Relaxed structures: P63/mmc Ti(0001) on C2 BaTi2O5(001)

9 cells of Ti(0001) on 2 of BaTi2O5(001), with [5-4-10] along [010]; the film is strained by +1.8% and −2.8% in the plane and +0.2% along its normal. The learned potential PET-MAD placed the film on the substrate, for up to three pairs of terminations. DFT then relaxed up to 6 Å on each side of the interface, with the rest of the substrate held and the rest of the film rigid, and the same atoms of each slab alone.

The interface (12 Ba, 60 O and 69 Ti atoms), relaxed in r2SCAN+rVV10:
141
Lattice="7.8344 0 0 -1.9586 8.4463 0 0 0 43.2" pbc="T T F"
Ba 1.951 4.48 7.259
O 0.088 6.235 7.745
O 3.857 6.224 7.748
O -1.925 8.392 7.987
O 1.992 8.394 7.99
O 1.989 1.645 8.255
Ti 3.971 7.948 8.274
Ti 0.039 7.973 8.257
O 5.912 1.587 8.459
Ti 0.007 1.766 8.815
Ti 3.97 1.77 8.809
O 0.098 3.667 8.942
O 3.903 3.66 8.915
Ti -0.162 5.44 9.631
O 2.045 5.432 9.694
Ti 3.868 5.431 9.653
O 5.916 5.418 9.767
O -0.003 7.473 9.94
O 3.978 7.458 9.96
O 0.058 1.427 10.485
O 3.902 1.431 10.481
Ba 1.96 3.046 11.452
Ba 5.88 3.003 11.455
O 3.959 5.238 11.612
O 0.048 5.251 11.603
Ba 1.958 7.477 11.754
Ba 5.886 7.493 11.804
O 1.981 0.64 12.71
O 5.898 0.64 12.71
O 0.031 3.068 13.28
O 3.948 3.068 13.28
Ti -0.088 5.041 13.517
Ti 3.829 5.041 13.517
O 2.018 5.101 13.521
O 5.935 5.101 13.521
O 0.051 6.842 14.239
O 3.968 6.842 14.239
Ti 1.99 0.266 14.399
Ti 5.907 0.266 14.399
O 0.035 0.484 14.693
O 3.952 0.484 14.693
Ti 0.046 2.552 15.007
Ti 3.964 2.552 15.007
O 1.997 2.14 15.247
O 5.914 2.14 15.247
O 0.028 4.328 15.519
O 3.945 4.328 15.519
Ba 1.969 6.32 16.173
Ba 5.886 6.32 16.173
O 0.028 8.312 16.828
O 3.945 8.312 16.828
O 0.038 2.054 17.1
O 3.955 2.054 17.1
Ti 2.005 1.642 17.339
Ti 5.922 1.642 17.339
O 1.993 3.71 17.654
O 5.91 3.71 17.654
Ti 0.032 3.928 17.948
Ti 3.949 3.928 17.948
O 0.051 5.798 18.108
O 3.968 5.798 18.108
O 2.018 7.539 18.826
O 5.935 7.539 18.826
Ti -0.088 7.599 18.83
Ti 3.829 7.599 18.83
O 1.989 1.126 19.066
O 5.906 1.126 19.066
O -0.025 3.536 19.654
O 3.974 3.548 19.652
Ba 1.96 5.056 20.569
Ba 5.876 5.138 20.652
O 0.061 7.391 20.706
O 3.945 7.385 20.712
Ba 0.026 1.13 20.919
Ba 3.956 1.241 20.972
O 1.949 2.78 22.061
O 3.794 5.221 22.377
Ti 0.221 7.187 22.512
O 5.869 7.183 22.485
Ti 3.958 7.069 22.61
O 2.013 7.156 22.551
O -0.038 5.284 22.657
O 5.246 3.246 22.966
O 2.099 0.479 23.26
O 5.898 0.522 23.264
Ti 1.952 2.365 23.758
Ti 4.042 4.405 24.051
Ti 5.695 2.009 24.265
Ti 0.047 4.436 24.299
O -0.018 2.401 24.379
O 2.031 4.231 24.493
O 4.232 6.271 24.659
Ba -1.684 8.016 24.759
O 3.787 2.416 24.935
O 6.108 4.125 25.321
O 0.352 6.058 25.442
Ti -0.285 2.605 26.484
Ti 1.909 4.511 26.471
Ti 3.986 6.221 26.566
Ti 3.016 1.42 26.659
Ti 4.793 3.354 26.756
Ti 1.287 7.133 26.804
Ti -0.87 5.229 26.851
Ti 5.674 0.666 27.147
Ti 0.626 0.072 27.371
Ti 1.532 2.575 28.883
Ti 0.841 5.434 29.049
Ti 5.77 6.416 29.048
Ti 6.444 3.571 29.087
Ti 3.653 4.52 29.051
Ti 3.012 7.293 29.078
Ti 4.3 1.766 29.17
Ti 0.343 8.277 29.201
Ti 7.135 0.864 29.357
Ti 5.507 0.586 31.421
Ti 2.678 1.524 31.421
Ti -0.151 2.463 31.421
Ti 4.854 3.401 31.421
Ti 2.025 4.34 31.421
Ti -0.804 5.278 31.421
Ti 4.201 6.217 31.421
Ti 1.372 7.155 31.421
Ti -1.457 8.094 31.421
Ti 7.17 0.811 33.779
Ti 4.341 1.749 33.779
Ti 1.512 2.688 33.779
Ti 6.517 3.626 33.779
Ti 3.688 4.565 33.779
Ti 0.859 5.503 33.779
Ti 5.864 6.442 33.779
Ti 3.035 7.38 33.779
Ti 0.206 8.319 33.779
Ti 5.514 0.564 35.957
Ti 2.685 1.503 35.957
Ti -0.144 2.441 35.957
Ti 4.862 3.38 35.957
Ti 2.033 4.318 35.957
Ti -0.797 5.257 35.957
Ti 4.209 6.195 35.957
Ti 1.38 7.134 35.957
Ti -1.449 8.072 35.957

The slab of C2 BaTi2O5(001) alone (12 Ba, 60 O and 24 Ti atoms), relaxed in r2SCAN+rVV10:
96
Lattice="7.8344 0 0 -1.9586 8.4463 0 0 0 32" pbc="T T F"
Ba 1.951 4.48 7.088
O 0.088 6.235 7.573
O 3.857 6.224 7.577
O -1.925 8.392 7.815
O 1.992 8.394 7.819
O 1.989 1.645 8.083
Ti 3.971 7.948 8.103
Ti 0.039 7.973 8.085
O 5.912 1.587 8.287
Ti 0.007 1.766 8.644
Ti 3.97 1.77 8.637
O 3.903 3.66 8.743
O 0.098 3.667 8.77
Ti -0.162 5.44 9.46
O 2.045 5.432 9.522
Ti 3.868 5.431 9.481
O 5.916 5.418 9.595
O -0.003 7.473 9.769
O 3.978 7.458 9.789
O 0.058 1.427 10.313
O 3.902 1.431 10.31
Ba 1.96 3.046 11.281
Ba 5.88 3.003 11.283
O 3.959 5.238 11.44
O 0.048 5.251 11.432
Ba 1.958 7.477 11.583
Ba 5.886 7.493 11.633
O 1.981 0.64 12.539
O 5.898 0.64 12.539
O 0.031 3.068 13.109
O 3.948 3.068 13.109
Ti -0.088 5.041 13.346
Ti 3.829 5.041 13.346
O 2.018 5.101 13.349
O 5.935 5.101 13.349
O 0.051 6.842 14.067
O 3.968 6.842 14.067
Ti 1.99 0.266 14.228
Ti 5.907 0.266 14.228
O 0.035 0.484 14.521
O 3.952 0.484 14.521
Ti 0.046 2.552 14.836
Ti 3.964 2.552 14.836
O 1.997 2.14 15.075
O 5.914 2.14 15.075
O 0.028 4.328 15.347
O 3.945 4.328 15.347
Ba 1.969 6.32 16.002
Ba 5.886 6.32 16.002
O 0.028 8.312 16.657
O 3.945 8.312 16.657
O 0.038 2.054 16.928
O 3.955 2.054 16.928
Ti 2.005 1.642 17.168
Ti 5.922 1.642 17.168
O 1.993 3.71 17.483
O 5.91 3.71 17.483
Ti 0.032 3.928 17.776
Ti 3.949 3.928 17.776
O 0.051 5.798 17.936
O 3.968 5.798 17.936
O 2.018 7.539 18.655
O 5.935 7.539 18.655
Ti -0.088 7.599 18.658
Ti 3.829 7.599 18.658
O 1.989 1.126 18.895
O 5.906 1.126 18.895
O 0.019 3.55 19.453
O 3.944 3.557 19.458
Ba 1.959 5.14 20.368
Ba 5.885 5.166 20.412
O 0.04 7.387 20.571
O 3.967 7.401 20.574
Ba -0.001 1.149 20.731
Ba 3.922 1.195 20.718
O 1.942 2.748 21.711
O 5.93 2.776 21.697
O 0.063 5.165 22.234
O 3.908 5.189 22.204
O 1.994 7.24 22.424
Ti -0.037 7.187 22.531
Ti 3.763 7.211 22.538
O 5.969 7.21 22.488
O 5.993 0.536 23.235
O 1.932 0.527 23.294
Ti 2.004 2.41 23.383
Ti 5.884 2.434 23.368
O 3.951 2.614 23.73
O 0.027 2.563 23.931
Ti 0.05 4.672 23.926
Ti 3.945 4.686 23.887
O 2 4.245 24.21
O 5.897 4.244 24.192
O 4.014 6.424 24.409
O -0.065 6.39 24.451
Ba 5.875 8.155 24.925

The strained slab of P63/mmc Ti(0001) alone (45 Ti atoms), relaxed in r2SCAN+rVV10:
45
Lattice="7.8344 0 0 -1.9586 8.4463 0 0 0 22.4" pbc="T T F"
Ti 5.527 0.54 6.668
Ti 2.696 1.478 6.669
Ti -0.132 2.416 6.668
Ti 4.872 3.355 6.665
Ti 2.045 4.293 6.668
Ti -0.785 5.232 6.669
Ti 4.221 6.17 6.669
Ti 1.39 7.109 6.668
Ti -1.438 8.047 6.665
Ti 7.183 0.744 8.841
Ti 4.353 1.683 8.84
Ti 1.523 2.623 8.841
Ti 6.527 3.56 8.839
Ti 3.7 4.498 8.842
Ti 0.872 5.436 8.841
Ti 5.876 6.377 8.841
Ti 3.046 7.314 8.84
Ti 0.217 8.252 8.841
Ti 5.533 0.546 11.202
Ti 2.704 1.484 11.202
Ti -0.125 2.422 11.202
Ti 4.881 3.361 11.202
Ti 2.052 4.299 11.202
Ti -0.777 5.238 11.202
Ti 4.228 6.176 11.202
Ti 1.399 7.115 11.202
Ti -1.43 8.053 11.202
Ti 7.197 0.771 13.56
Ti 4.368 1.709 13.56
Ti 1.539 2.647 13.56
Ti 6.544 3.586 13.56
Ti 3.715 4.524 13.56
Ti 0.886 5.463 13.56
Ti 5.891 6.401 13.56
Ti 3.062 7.34 13.56
Ti 0.233 8.278 13.56
Ti 5.541 0.524 15.739
Ti 2.712 1.462 15.739
Ti -0.117 2.401 15.739
Ti 4.888 3.339 15.739
Ti 2.059 4.278 15.739
Ti -0.77 5.216 15.739
Ti 4.235 6.155 15.739
Ti 1.406 7.093 15.739
Ti -1.423 8.032 15.739
